Relaxed structures from a DFT study of these cases:
- C in place of one Rh atom in the top plane of the Rh(111) surface
- C in place of one Rh atom 2.2 Å below the Rh(111) surface
- C in place of one Rh atom 4.3 Å below the Rh(111) surface

They can include metastable forms, forms that only their symmetry keeps from distorting, and reference structures, such as a clean host or a free molecule. Many lattices were held, and may come from another functional. Learned potentials proposed many of the starting structures, and made any amorphous part.

A slab (1 C and 53 Rh atoms), relaxed in rev-vdW-DF2 with the first 18 atoms held:
54
Lattice="8.0755 0 0 -4.0377 6.9936 0 0 0 24.5" pbc="T T F"
Rh 1.346 0.777 5.5
Rh 4.038 0.777 5.5
Rh 6.73 0.777 5.5
Rh 0 3.108 5.5
Rh 2.692 3.108 5.5
Rh 5.384 3.108 5.5
Rh -1.346 5.439 5.5
Rh 1.346 5.439 5.5
Rh 4.038 5.439 5.5
Rh 0 0 7.698
Rh 2.692 0 7.698
Rh 5.384 0 7.698
Rh -1.346 2.331 7.698
Rh 1.346 2.331 7.698
Rh 4.038 2.331 7.698
Rh -2.692 4.662 7.698
Rh 0 4.662 7.698
Rh 2.692 4.662 7.698
Rh 0.002 1.554 9.871
Rh 2.69 1.554 9.871
Rh 5.384 1.557 9.885
Rh -1.343 3.889 9.875
Rh 1.346 3.887 9.873
Rh 4.035 3.889 9.875
Rh -2.692 6.215 9.876
Rh 0.002 6.214 9.874
Rh 2.69 6.214 9.874
Rh 1.346 0.773 12.057
Rh 4.037 0.783 12.081
Rh 6.73 0.783 12.081
Rh -0.007 3.102 12.083
Rh 2.699 3.102 12.082
Rh 5.384 3.105 12.082
Rh -1.347 5.439 12.089
Rh 1.346 5.442 12.085
Rh 4.039 5.439 12.089
Rh 1.346 2.37 14.249
Rh 5.384 0.009 14.254
Rh 4.055 2.341 14.268
Rh 6.712 2.341 14.269
Rh -0.003 4.656 14.291
Rh 2.695 4.656 14.291
Rh 5.384 4.66 14.274
Rh -1.327 6.948 14.288
Rh 4.019 6.948 14.288
C 1.346 0.77 15.531
Rh 5.384 1.535 16.421
Rh -1.366 3.936 16.414
Rh 4.059 3.936 16.414
Rh 0.048 6.2 16.441
Rh 2.644 6.2 16.441
Rh -0.095 1.615 16.543
Rh 2.788 1.615 16.543
Rh 1.346 3.918 16.486

A slab (1 C and 53 Rh atoms), relaxed in rev-vdW-DF2 with the first 18 atoms held:
54
Lattice="8.0755 0 0 -4.0377 6.9936 0 0 0 24.5" pbc="T T F"
Rh 1.346 0.777 5.5
Rh 4.038 0.777 5.5
Rh 6.73 0.777 5.5
Rh 0 3.108 5.5
Rh 2.692 3.108 5.5
Rh 5.384 3.108 5.5
Rh -1.346 5.439 5.5
Rh 1.346 5.439 5.5
Rh 4.038 5.439 5.5
Rh 0 0 7.698
Rh 2.692 0 7.698
Rh 5.384 0 7.698
Rh -1.346 2.331 7.698
Rh 1.346 2.331 7.698
Rh 4.038 2.331 7.698
Rh -2.692 4.662 7.698
Rh 0 4.662 7.698
Rh 2.692 4.662 7.698
Rh -0.001 1.553 9.876
Rh 2.687 1.556 9.874
Rh 5.39 1.554 9.888
Rh -1.336 3.892 9.878
Rh 1.349 3.885 9.873
Rh 4.044 3.879 9.871
Rh -2.692 6.218 9.877
Rh 0.003 6.22 9.873
Rh 2.693 6.209 9.868
Rh 1.344 0.779 12.088
Rh 4.028 0.786 12.083
Rh 6.718 0.767 12.082
Rh -0.004 3.106 12.088
Rh 2.695 3.103 12.088
Rh 5.392 3.103 12.075
Rh -1.349 5.449 12.087
Rh 1.339 5.444 12.083
Rh 4.037 5.429 12.077
Rh 4.006 6.952 14.239
Rh 5.325 0.003 14.272
Rh -1.319 2.288 14.272
Rh 1.338 2.351 14.26
Rh 4.082 2.372 14.269
Rh -2.682 4.666 14.259
Rh -0.009 4.673 14.271
Rh 2.689 4.654 14.267
Rh -1.442 6.988 14.329
C 1.923 0.156 16.262
Rh 0.226 1.282 16.448
Rh 5.462 1.553 16.422
Rh -1.312 3.785 16.38
Rh 1.315 3.927 16.431
Rh 4.154 4.117 16.417
Rh 2.568 6.202 16.399
Rh 2.855 1.8 16.498
Rh -0.237 6.221 16.467

A slab (1 C and 53 Rh atoms), relaxed in rev-vdW-DF2 with the first 18 atoms held:
54
Lattice="8.0755 0 0 -4.0377 6.9936 0 0 0 24.5" pbc="T T F"
Rh 1.346 0.777 5.5
Rh 4.038 0.777 5.5
Rh 6.73 0.777 5.5
Rh 0 3.108 5.5
Rh 2.692 3.108 5.5
Rh 5.384 3.108 5.5
Rh -1.346 5.439 5.5
Rh 1.346 5.439 5.5
Rh 4.038 5.439 5.5
Rh 0 0 7.698
Rh 2.692 0 7.698
Rh 5.384 0 7.698
Rh -1.346 2.331 7.698
Rh 1.346 2.331 7.698
Rh 4.038 2.331 7.698
Rh -2.692 4.662 7.698
Rh 0 4.662 7.698
Rh 2.692 4.662 7.698
Rh 0.004 1.556 9.875
Rh 2.695 1.556 9.868
Rh 5.383 1.554 9.898
Rh -1.344 3.887 9.87
Rh 1.347 3.885 9.871
Rh 4.038 3.882 9.868
Rh -2.69 6.216 9.88
Rh -0.001 6.214 9.87
Rh 2.692 6.212 9.875
Rh 1.348 0.776 12.075
Rh 4.037 0.775 12.09
Rh 6.736 0.774 12.075
Rh -0.003 3.104 12.084
Rh 2.698 3.105 12.083
Rh 5.385 3.11 12.09
Rh -1.348 5.441 12.084
Rh 1.348 5.445 12.084
Rh 4.04 5.438 12.075
Rh -0.013 4.67 14.246
Rh -1.345 2.335 14.267
Rh 1.34 2.331 14.261
Rh 4.046 2.327 14.254
Rh -2.69 4.699 14.29
Rh 2.689 4.668 14.261
Rh -4.006 6.975 14.284
Rh -1.377 6.974 14.289
Rh 1.344 6.991 14.267
Rh 0.018 1.492 16.384
Rh 2.688 1.575 16.403
Rh 5.389 1.551 16.429
Rh 4.018 3.878 16.403
Rh 2.754 6.232 16.384
Rh -1.418 3.848 16.452
Rh 1.406 3.851 16.485
Rh -0.004 6.298 16.452
C -0.028 4.679 17.421

A slab (1 C and 53 Rh atoms), relaxed in rev-vdW-DF2 with the first 18 atoms held:
54
Lattice="8.0755 0 0 -4.0377 6.9936 0 0 0 24.5" pbc="T T F"
Rh 1.346 0.777 5.5
Rh 4.038 0.777 5.5
Rh 6.73 0.777 5.5
Rh 0 3.108 5.5
Rh 2.692 3.108 5.5
Rh 5.384 3.108 5.5
Rh -1.346 5.439 5.5
Rh 1.346 5.439 5.5
Rh 4.038 5.439 5.5
Rh 0 0 7.698
Rh 2.692 0 7.698
Rh 5.384 0 7.698
Rh -1.346 2.331 7.698
Rh 1.346 2.331 7.698
Rh 4.038 2.331 7.698
Rh -2.692 4.662 7.698
Rh 0 4.662 7.698
Rh 2.692 4.662 7.698
Rh -0.001 1.553 9.873
Rh 2.693 1.552 9.87
Rh 5.384 1.554 9.874
Rh -1.348 3.88 9.878
Rh 1.352 3.882 9.871
Rh 4.04 3.885 9.87
Rh -2.69 6.215 9.876
Rh 0.004 6.221 9.878
Rh 2.692 6.218 9.873
Rh 1.366 0.777 12.076
Rh 4.037 0.803 12.103
Rh 6.719 0.783 12.081
Rh -0.002 3.116 12.083
Rh 2.711 3.097 12.068
Rh 5.361 3.096 12.103
Rh -1.342 5.437 12.088
Rh 1.338 5.437 12.083
Rh 4.048 5.423 12.076
Rh 2.71 0.009 14.248
Rh 5.349 0.054 14.248
Rh 1.329 2.299 14.227
Rh 6.665 2.334 14.248
Rh 5.386 4.642 14.248
Rh -0.005 4.666 14.247
Rh 2.711 4.693 14.227
Rh 8.07 0.003 14.274
C 2.708 3.099 15.441
Rh 5.378 1.558 16.348
Rh -0.041 1.533 16.426
Rh -1.324 3.866 16.381
Rh -2.716 6.23 16.391
Rh 0.028 6.207 16.382
Rh 2.69 6.263 16.426
Rh 2.743 1.458 16.494
Rh 1.289 3.918 16.547
Rh 4.147 3.89 16.494

A slab (1 C and 53 Rh atoms), relaxed in rev-vdW-DF2 with the first 18 atoms held:
54
Lattice="8.0755 0 0 -4.0377 6.9936 0 0 0 24.5" pbc="T T F"
Rh 1.346 0.777 5.5
Rh 4.038 0.777 5.5
Rh 6.73 0.777 5.5
Rh 0 3.108 5.5
Rh 2.692 3.108 5.5
Rh 5.384 3.108 5.5
Rh -1.346 5.439 5.5
Rh 1.346 5.439 5.5
Rh 4.038 5.439 5.5
Rh 0 0 7.698
Rh 2.692 0 7.698
Rh 5.384 0 7.698
Rh -1.346 2.331 7.698
Rh 1.346 2.331 7.698
Rh 4.038 2.331 7.698
Rh -2.692 4.662 7.698
Rh 0 4.662 7.698
Rh 2.692 4.662 7.698
Rh 4.038 3.883 9.848
Rh 0 1.553 9.879
Rh 2.694 1.557 9.879
Rh 5.382 1.557 9.879
Rh -1.345 3.888 9.867
Rh 1.345 3.888 9.867
Rh -2.692 6.211 9.878
Rh 0 6.218 9.866
Rh 2.692 6.211 9.878
Rh 1.351 0.767 12.114
Rh 4.038 0.751 12.097
Rh 6.724 0.767 12.115
Rh 2.643 3.045 12.081
Rh 5.432 3.046 12.081
Rh 0 3.115 12.095
Rh -1.315 5.451 12.083
Rh 1.315 5.451 12.083
Rh 4.038 5.484 12.066
C 4.038 3.835 13.229
Rh 0 0.033 14.322
Rh 2.724 0.056 14.277
Rh 5.352 0.056 14.277
Rh 1.345 2.321 14.308
Rh 6.729 2.321 14.309
Rh 0 4.672 14.262
Rh -2.651 4.668 14.357
Rh 2.651 4.668 14.357
Rh 2.75 1.602 16.345
Rh 5.326 1.601 16.346
Rh 4.038 3.865 16.447
Rh 0 6.242 16.414
Rh -2.682 6.251 16.448
Rh 2.683 6.251 16.448
Rh 0 1.562 16.468
Rh -1.336 3.877 16.459
Rh 1.336 3.877 16.459

A slab (1 C and 53 Rh atoms), relaxed in rev-vdW-DF2 with the first 18 atoms held:
54
Lattice="8.0755 0 0 -4.0377 6.9936 0 0 0 24.5" pbc="T T F"
Rh 1.346 0.777 5.5
Rh 4.038 0.777 5.5
Rh 6.73 0.777 5.5
Rh 0 3.108 5.5
Rh 2.692 3.108 5.5
Rh 5.384 3.108 5.5
Rh -1.346 5.439 5.5
Rh 1.346 5.439 5.5
Rh 4.038 5.439 5.5
Rh 0 0 7.698
Rh 2.692 0 7.698
Rh 5.384 0 7.698
Rh -1.346 2.331 7.698
Rh 1.346 2.331 7.698
Rh 4.038 2.331 7.698
Rh -2.692 4.662 7.698
Rh 0 4.662 7.698
Rh 2.692 4.662 7.698
Rh -0.028 1.565 9.879
Rh 2.692 1.595 9.87
Rh 5.412 1.565 9.879
Rh -1.346 3.861 9.883
Rh 1.343 3.874 9.904
Rh 4.041 3.874 9.904
Rh -2.734 6.157 9.883
Rh 0.042 6.157 9.883
Rh 2.692 6.225 9.895
C -1.346 6.935 11.061
Rh 6.73 0.79 12.102
Rh -0.034 3.18 12.106
Rh 2.692 3.154 12.128
Rh 5.417 3.18 12.106
Rh 1.346 5.43 12.124
Rh 4.038 5.43 12.124
Rh 1.295 0.801 12.154
Rh 4.088 0.801 12.154
Rh 0.003 0.001 14.298
Rh 5.381 0.001 14.298
Rh -1.346 2.357 14.273
Rh 1.345 2.354 14.283
Rh 4.038 2.354 14.283
Rh -2.655 4.698 14.268
Rh -0.037 4.698 14.268
Rh 2.692 4.674 14.301
Rh -1.346 6.971 14.317
Rh -0.002 1.572 16.438
Rh 2.692 1.585 16.441
Rh 5.386 1.572 16.438
Rh -1.346 3.903 16.447
Rh 1.346 3.894 16.443
Rh 4.037 3.894 16.443
Rh -2.692 6.224 16.459
Rh 0 6.224 16.459
Rh 2.692 6.23 16.453

A slab (1 C and 53 Rh atoms), relaxed in rev-vdW-DF2 with the first 18 atoms held:
54
Lattice="8.0755 0 0 -4.0377 6.9936 0 0 0 24.5" pbc="T T F"
Rh 1.346 0.777 5.5
Rh 4.038 0.777 5.5
Rh 6.73 0.777 5.5
Rh 0 3.108 5.5
Rh 2.692 3.108 5.5
Rh 5.384 3.108 5.5
Rh -1.346 5.439 5.5
Rh 1.346 5.439 5.5
Rh 4.038 5.439 5.5
Rh 0 0 7.698
Rh 2.692 0 7.698
Rh 5.384 0 7.698
Rh -1.346 2.331 7.698
Rh 1.346 2.331 7.698
Rh 4.038 2.331 7.698
Rh -2.692 4.662 7.698
Rh 0 4.662 7.698
Rh 2.692 4.662 7.698
Rh 2.685 1.543 9.869
Rh -0.005 1.551 9.865
Rh 5.389 1.552 9.873
Rh -1.348 3.908 9.892
Rh 1.333 3.885 9.869
Rh 4.045 3.89 9.881
Rh -2.674 6.203 9.891
Rh -0.016 6.208 9.861
Rh 2.693 6.222 9.873
Rh 4.023 0.834 12.035
Rh 1.388 5.398 12.035
Rh 1.322 0.769 12.065
Rh 6.757 0.793 12.066
Rh -0.019 3.092 12.065
Rh 2.692 3.109 12.094
Rh 5.416 3.165 12.085
Rh 4.103 5.439 12.085
C -0.072 6.175 13.104
Rh 5.399 0.009 14.307
Rh 1.344 2.33 14.271
Rh 6.712 2.326 14.253
Rh 4.032 2.354 14.285
Rh -0.039 4.6 14.301
Rh 2.708 4.646 14.285
Rh 5.373 4.656 14.277
Rh -1.42 6.991 14.3
Rh 4.024 6.981 14.253
Rh -0.007 1.55 16.423
Rh 5.371 1.55 16.44
Rh -1.357 3.877 16.449
Rh 4.024 3.878 16.444
Rh -2.704 6.211 16.449
Rh 2.682 6.207 16.44
Rh 2.689 1.562 16.454
Rh 1.351 3.879 16.454
Rh -0.017 6.207 16.499
